Relaxed point defects in ScNiGa4 (Cmcm)

Each is one defect in a periodic cell, named by the atoms that it adds and removes. Nearby atoms may have rearranged, and its site needn't be the most stable one. Unless it was free, the lattice is the bulk crystal's, which may come from another functional.

One interstitial H atom (Ga16HNi4Sc4), relaxed in r2SCAN with the lattice free:
25
Lattice="-1.9823 7.3255 0 0 -0.0001 13.1547 3.9668 0.0005 19.7321" pbc="T T T"
H -0.001 2.485 4.932
Ga 0.002 2.677 6.987
Sc -0.001 5.497 8.216
Ga 0 2.675 9.577
Ni -0.004 4.032 11.509
Ga -0.003 6.354 11.509
Ga 0 2.675 13.441
Ga 1.985 0.931 14.8
Ni 1.986 3.266 14.795
Sc -0.001 5.497 14.802
Ga 0.002 2.677 16.031
Ga 1.992 4.624 16.76
Sc 2.011 1.778 18.087
Ni -0.002 4.024 18.087
Ga 0 6.357 18.087
Ga 1.992 4.624 19.414
Ga 1.982 7.302 19.738
Ga 1.985 0.931 21.373
Ni 1.986 3.266 21.378
Ga 1.984 7.302 23.019
Ga 1.971 4.625 23.339
Sc 1.956 1.775 24.664
Ga 1.971 4.625 25.989
Ga 1.984 7.302 26.309
Ga 1.982 7.302 29.59
